Relaxed surfaces of HoAsO4 (I41/amd)

Miller indices refer to the conventional cell with roughly a = 7.0 Å, c = 6.3 Å. A slab's termination, or an adsorbate's site, needn't be the most stable one. Unless it was free, the lattice is the bulk crystal's, which may come from another functional.

A (310) slab (10 As, 10 Ho and 40 O atoms), relaxed in r2SCAN:
60
Lattice="6.2642 0 0 -3.1321 11.1102 0 0 0 27.7661" pbc="T T F"
O 3.661 6.955 7.697
O 1.142 8.263 8.343
O 2.802 3.428 8.794
As 2.396 7.228 8.772
Ho -0.734 7.125 8.998
O 1.352 5.919 9.216
O -1.134 5.006 9.497
O 3.533 0.113 9.931
As 3.958 3.822 9.912
Ho 0.92 3.881 10.06
O 3.421 7.679 10.094
O 5.114 2.638 10.305
O 1.213 1.697 10.616
As 2.362 0.514 11.037
O -0.308 7.9 11.021
Ho 5.419 0.575 11.183
O 2.951 4.263 11.227
O -1.93 10.43 11.414
O 1.878 9.548 11.858
O 0.37 4.589 12.11
As 0.788 8.324 12.238
Ho 3.907 8.336 12.196
O 3.366 0.98 12.343
O 1.887 7.108 12.636
O 4.432 6.207 12.905
O -0.355 1.27 13.237
As -0.747 4.988 13.316
Ho 2.409 4.998 13.32
O -0.327 8.74 13.428
O 4.427 3.773 13.732
O 1.837 2.894 14.034
O 3.459 9.036 14.338
Ho 3.855 1.669 14.446
As 0.747 1.678 14.45
O 0.355 5.396 14.529
O 1.832 0.46 14.861
O 1.245 10.668 15.13
O 2.898 5.686 15.423
As 2.344 9.452 15.528
Ho -0.775 9.441 15.57
O -0.37 2.077 15.656
O 1.254 8.229 15.908
O -1.202 7.347 16.352
O 3.313 2.403 16.539
Ho 0.846 6.091 16.583
As 3.903 6.152 16.73
O 3.441 9.876 16.746
O -1.213 4.969 17.15
O 1.15 4.028 17.461
Ho 5.344 2.785 17.706
O -0.289 10.098 17.672
O 2.731 6.553 17.835
As 2.306 2.844 17.854
O 1.134 1.661 18.269
O 4.913 0.747 18.55
Ho -2.398 10.651 18.768
O 3.462 3.238 18.972
As 0.736 10.548 18.994
O 1.991 9.513 19.423
O -0.529 10.822 20.069
